Relaxed surfaces of SiW2 (I4/mcm)

Miller indices refer to the conventional cell with roughly a = 6.0 Å, c = 4.9 Å. A slab's termination, or an adsorbate's site, needn't be the most stable one. Unless it was free, the lattice is the bulk crystal's, which may come from another functional.

A (211) slab (8 Si and 16 W atoms), relaxed in r2SCAN:
24
Lattice="4.8636 0 0 -1.1678 7.6111 0 0 0 22.9158" pbc="T T F"
Si 1.918 5.07 7.288
W 0.66 0.804 7.808
W -0.56 5.669 7.966
W 2.954 2.782 8.105
Si 0.515 3.329 8.145
W 1.788 7.365 8.39
Si 4.256 1.479 9.763
W 1.864 4.858 9.913
W -0.583 6.849 10.231
W 1.793 1.88 10.314
W 4.253 3.816 10.629
Si 1.845 7.273 10.873
Si 0.619 5.537 12.043
W 4.242 1.382 12.286
W 1.839 3.318 12.602
W 3.046 5.961 12.685
W 1.767 0.341 13.002
Si 4.24 3.719 13.153
W 0.676 5.444 14.525
Si 3.117 1.869 14.771
W 0.678 2.416 14.811
W 3.024 7.141 14.95
W 2.971 4.395 15.108
Si 1.714 0.129 15.627

A (211) slab with H2O added as an adsorbate (2 H, 1 O, 16 Si and 32 W atoms), relaxed in r2SCAN with the first 24 atoms held:
51
Lattice="3.6958 7.6111 0 -6.0314 7.6111 0 0 0 22.9158" pbc="T T F"
Si -2.946 5.07 6.038
Si 1.918 5.07 6.038
W -5.371 8.415 6.558
W -0.508 8.415 6.558
W -0.56 5.669 6.716
W -1.728 13.28 6.716
W -1.91 2.782 6.855
Si 0.515 3.329 6.895
W -3.078 10.393 6.855
Si -0.653 10.94 6.895
W -3.076 7.365 7.14
W 1.788 7.365 7.14
Si -0.608 1.479 8.513
Si -1.776 9.09 8.513
W -2.999 4.858 8.663
W 1.864 4.858 8.663
W -0.583 6.849 8.981
W -1.75 14.46 8.981
W -4.238 9.492 9.064
W 0.625 9.492 9.064
W -0.61 3.816 9.379
W -1.778 11.427 9.379
Si -3.018 7.273 9.623
Si 1.845 7.273 9.623
Si -4.247 5.533 10.798
Si 0.619 5.538 10.797
W -0.625 1.384 11.036
W -1.797 9.005 11.034
W -1.821 5.96 11.433
W -4.191 10.933 11.362
W 0.662 10.926 11.35
W -2.981 13.579 11.419
W -4.268 7.951 11.748
W 0.594 7.953 11.749
Si -0.63 3.72 11.902
Si -1.81 11.34 11.936
W -4.174 5.445 13.281
W 0.697 5.428 13.28
Si -2.913 9.477 13.484
Si 1.95 9.459 13.522
W 0.667 2.4 13.551
W -0.476 10.016 13.557
W -1.849 7.135 13.697
W 3.024 7.121 13.693
W -1.902 4.374 13.859
W -3.079 11.999 13.946
Si -4.32 7.746 14.374
Si 0.54 7.728 14.37
O -2.733 11.788 16.147
H -1.774 11.946 16.194
H -3.154 12.551 16.565

A (211) slab with NH3 added as an adsorbate (3 H, 1 N, 16 Si and 32 W atoms), relaxed in r2SCAN with the first 24 atoms held:
52
Lattice="3.6958 7.6111 0 -6.0314 7.6111 0 0 0 22.9158" pbc="T T F"
Si -2.946 5.07 6.038
Si 1.918 5.07 6.038
W -5.371 8.415 6.558
W -0.508 8.415 6.558
W -0.56 5.669 6.716
W -1.728 13.28 6.716
W -1.91 2.782 6.855
Si 0.515 3.329 6.895
W -3.078 10.393 6.855
Si -0.653 10.94 6.895
W -3.076 7.365 7.14
W 1.788 7.365 7.14
Si -0.608 1.479 8.513
Si -1.776 9.09 8.513
W -2.999 4.858 8.663
W 1.864 4.858 8.663
W -0.583 6.849 8.981
W -1.75 14.46 8.981
W -4.238 9.492 9.064
W 0.625 9.492 9.064
W -0.61 3.816 9.379
W -1.778 11.427 9.379
Si -3.018 7.273 9.623
Si 1.845 7.273 9.623
Si -4.248 5.532 10.797
Si 0.62 5.539 10.797
W -0.622 1.383 11.039
W -1.795 9.005 11.033
W 0.659 10.926 11.349
W -1.822 5.961 11.433
W -4.19 10.939 11.364
W -2.978 13.585 11.418
W -4.268 7.945 11.752
W 0.594 7.952 11.751
Si -0.632 3.719 11.897
Si -1.81 11.342 11.937
W -4.181 5.444 13.28
W 0.697 5.419 13.275
W 0.659 2.389 13.544
Si -2.915 9.482 13.463
Si 1.947 9.452 13.523
W -0.474 10.013 13.557
W -1.85 7.132 13.701
W 3.027 7.104 13.709
W -1.897 4.372 13.855
W -3.072 12.002 13.971
Si -4.315 7.748 14.382
Si 0.54 7.72 14.373
N -2.928 11.666 16.175
H -2.963 10.684 16.431
H -2.044 12.05 16.493
H -3.683 12.15 16.649

A (332) slab (16 Si and 32 W atoms), relaxed in r2SCAN:
48
Lattice="8.4054 0 0 0 8.461 0 0 0 23.357" pbc="T T F"
Si 4.27 3.308 7.309
Si 8.338 3.308 7.309
W 6.304 4.857 7.554
W 5.068 7.356 7.642
W 7.54 7.356 7.642
W 6.304 1.733 7.67
Si 0.232 1.093 8.264
Si 3.971 1.093 8.264
W 2.101 2.738 8.631
W 0.727 5.278 8.711
W 3.475 5.278 8.711
W 2.101 7.905 8.69
W 4.967 3.065 9.848
W 7.641 3.065 9.848
W 6.304 0.389 9.884
W 6.304 5.882 9.853
Si 4.232 7.406 9.935
Si 8.376 7.406 9.935
W 0.742 1.059 10.995
W 3.461 1.059 10.995
W 2.101 3.83 11.001
Si 4.216 5.226 11.082
Si 8.393 5.226 11.082
W 2.101 6.654 11.115
W 6.304 1.697 12.242
Si 0.013 3.124 12.275
Si 4.19 3.124 12.275
W 6.304 4.52 12.356
W 4.945 7.291 12.362
W 7.663 7.291 12.362
Si 0.03 0.945 13.422
Si 4.173 0.945 13.422
W 2.101 2.469 13.504
W 0.764 5.285 13.509
W 3.438 5.285 13.509
W 2.101 7.961 13.473
W 4.93 3.073 14.646
W 7.678 3.073 14.646
W 6.304 0.446 14.667
W 6.304 5.613 14.726
Si 4.435 7.257 15.093
Si 8.174 7.257 15.093
W 0.866 0.994 15.715
W 3.337 0.994 15.715
W 2.101 6.617 15.687
W 2.101 3.493 15.803
Si 0.068 5.042 16.048
Si 4.135 5.042 16.048

A (332) slab with H2O added as an adsorbate (2 H, 1 O, 16 Si and 32 W atoms), relaxed in r2SCAN with the first 24 atoms held:
51
Lattice="8.4054 0 0 0 8.461 0 0 0 23.357" pbc="T T F"
Si 4.27 3.308 6.059
Si 8.338 3.308 6.059
W 6.304 4.857 6.304
W 6.304 1.733 6.42
W 5.068 7.356 6.392
W 7.54 7.356 6.392
Si 0.232 1.093 7.014
Si 3.971 1.093 7.014
W 2.101 2.738 7.381
W 2.101 7.905 7.44
W 0.727 5.278 7.461
W 3.475 5.278 7.461
W 6.304 0.389 8.634
W 4.967 3.065 8.598
W 7.641 3.065 8.598
W 6.304 5.882 8.603
Si 4.232 7.406 8.685
Si 8.376 7.406 8.685
W 0.742 1.059 9.745
W 3.461 1.059 9.745
W 2.101 3.83 9.751
Si 4.216 5.226 9.832
Si 8.393 5.226 9.832
W 2.101 6.654 9.865
W 6.311 1.691 10.989
Si 0.016 3.118 11.023
Si 4.197 3.124 11.027
W 6.307 4.517 11.105
W 4.955 7.284 11.11
W 7.673 7.303 11.117
Si 4.166 0.939 12.147
Si 0.038 0.949 12.22
W 2.107 2.476 12.243
W 2.092 7.968 12.239
W 0.763 5.284 12.254
W 3.441 5.282 12.265
W 6.28 0.437 13.403
W 4.926 3.034 13.407
W 7.664 3.085 13.379
W 6.331 5.619 13.471
Si 8.21 7.299 13.818
Si 4.464 7.219 13.86
W 3.362 0.935 14.436
W 2.13 6.585 14.421
W 0.875 1.077 14.583
W 2.031 3.476 14.551
Si 4.151 4.997 14.792
Si 0.062 5.073 14.802
H 7.332 1.037 16.374
O 8.284 0.997 16.571
H 0.095 1.833 17.004

A (332) slab with NH3 added as an adsorbate (3 H, 1 N, 16 Si and 32 W atoms), relaxed in r2SCAN with the first 24 atoms held:
52
Lattice="8.4054 0 0 0 8.461 0 0 0 23.357" pbc="T T F"
Si 4.27 3.308 6.059
Si 8.338 3.308 6.059
W 6.304 4.857 6.304
W 6.304 1.733 6.42
W 5.068 7.356 6.392
W 7.54 7.356 6.392
Si 0.232 1.093 7.014
Si 3.971 1.093 7.014
W 2.101 2.738 7.381
W 2.101 7.905 7.44
W 0.727 5.278 7.461
W 3.475 5.278 7.461
W 6.304 0.389 8.634
W 4.967 3.065 8.598
W 7.641 3.065 8.598
W 6.304 5.882 8.603
Si 4.232 7.406 8.685
Si 8.376 7.406 8.685
W 0.742 1.059 9.745
W 3.461 1.059 9.745
W 2.101 3.83 9.751
Si 4.216 5.226 9.832
Si 8.393 5.226 9.832
W 2.101 6.654 9.865
W 6.312 1.69 10.993
Si 0.015 3.117 11.025
Si 4.199 3.124 11.027
W 6.308 4.518 11.105
W 4.955 7.284 11.111
W 7.671 7.303 11.113
Si 4.167 0.94 12.147
Si 0.039 0.949 12.219
W 2.109 2.481 12.243
W 2.092 7.969 12.239
W 0.761 5.279 12.255
W 3.438 5.281 12.265
W 6.281 0.438 13.408
W 4.927 3.034 13.405
W 7.674 3.081 13.385
W 6.328 5.619 13.473
Si 8.215 7.294 13.789
Si 4.462 7.218 13.86
W 3.352 0.933 14.43
W 2.128 6.582 14.422
W 0.863 1.055 14.597
W 2.021 3.465 14.559
Si 4.143 4.992 14.791
Si 0.059 5.076 14.806
N 8.368 0.813 16.622
H 7.653 1.529 16.726
H 7.927 8.369 16.752
H 0.659 0.943 17.346
